Relaxed crystal structures

Tl4GeTe4 (P-421c), relaxed in r2SCAN+rVV10:
{"group": "P-42_1c", "cell": {"a": 9.19, "c": 7.859}, "sites": [["Ge", "2a", 0, 0, 0], ["Te", "8e", 0.1109, 0.2045, 0.1879], ["Tl", "8e", 0.3329, 0.0793, 0.4753]]}

Ge2Te3 (Fdd2), relaxed in r2SCAN+rVV10:
{"group": "Fdd2", "cell": {"a": 9.145, "b": 12.287, "c": 24.77}, "sites": [["Ge", "16b", 0.1044, 0.061, 0.0833], ["Ge", "16b", 0.1076, 0.0585, 0.9224], ["Te", "16b", 0.2759, 0.0174, 0.0029], ["Te", "16b", -0.0139, 0.2528, 0.0896], ["Te", "16b", 0.2575, -0.0044, 0.1657]]}

Ge2Te3 (F222), relaxed in r2SCAN+rVV10:
{"group": "F222", "cell": {"a": 9.105, "b": 12.308, "c": 24.167}, "sites": [["Ge", "16k", 0.1091, 0.0566, 0.0805], ["Ge", "16k", 0.361, 0.1954, 0.1714], ["Te", "8e", 0.2821, 0, 0], ["Te", "8j", 0.5386, 0.25, 0.25], ["Te", "16k", 0.0038, 0.2543, 0.0808], ["Te", "16k", 0.2569, 0.0003, 0.1685]]}

Ge2Te3 (R3), relaxed in r2SCAN+rVV10:
{"group": "R3", "cell": {"a": 17.89, "c": 10.417}, "sites": [["Ge", "3a", 0, 0, 0.116], ["Ge", "3a", 0, 0, -0.117], ["Ge", "9b", 0.2073, 0.0352, 0.0147], ["Ge", "9b", 0.2812, -0.0397, -0.0583], ["Te", "9b", 0.0888, -0.072, 0.1718], ["Te", "9b", 0.1599, 0.0872, -0.1851], ["Te", "9b", 0.4187, 0.0733, -0.1792], ["Te", "9b", 0.1703, -0.1712, -0.1894]]}

Ge2Te3 (P1), relaxed in r2SCAN+rVV10:
{"group": "P1", "cell": {"a": 7.515, "b": 7.533, "c": 13.994, "alpha": 79.89, "beta": 80.65, "gamma": 109.68}, "sites": [["Ge", "1a", 0.9742, 0.0892, 0.1667], ["Ge", "1a", 0.8782, 0.749, 0.1658], ["Ge", "1a", 0.0057, 0.3923, 0.3359], ["Ge", "1a", 0.6662, 0.2755, 0.3285], ["Ge", "1a", 1.0066, 0.0751, 0.9097], ["Ge", "1a", 0.1939, 0.0483, 0.7582], ["Ge", "1a", 0.6945, 0.0427, 0.736], ["Ge", "1a", 0.6655, 0.2442, 0.5886], ["Te", "1a", 0.2449, 0.2614, 0.0041], ["Te", "1a", 0.7857, 0.7139, -0.0017], ["Te", "1a", 0.6591, 0.1629, 0.1654], ["Te", "1a", 0.1897, 0.6777, 0.1814], ["Te", "1a", 0.1034, 0.0975, 0.3263], ["Te", "1a", 0.5822, 0.5818, 0.3184], ["Te", "1a", 0.4902, 0.0041, 0.4897], ["Te", "1a", 0.013, 0.4957, 0.5016], ["Te", "1a", 0.9212, 0.8708, 0.6768], ["Te", "1a", 0.435, 0.3995, 0.6644], ["Te", "1a", 0.3428, 0.7909, 0.8088], ["Te", "1a", 0.8189, 0.2834, 0.8443]]}
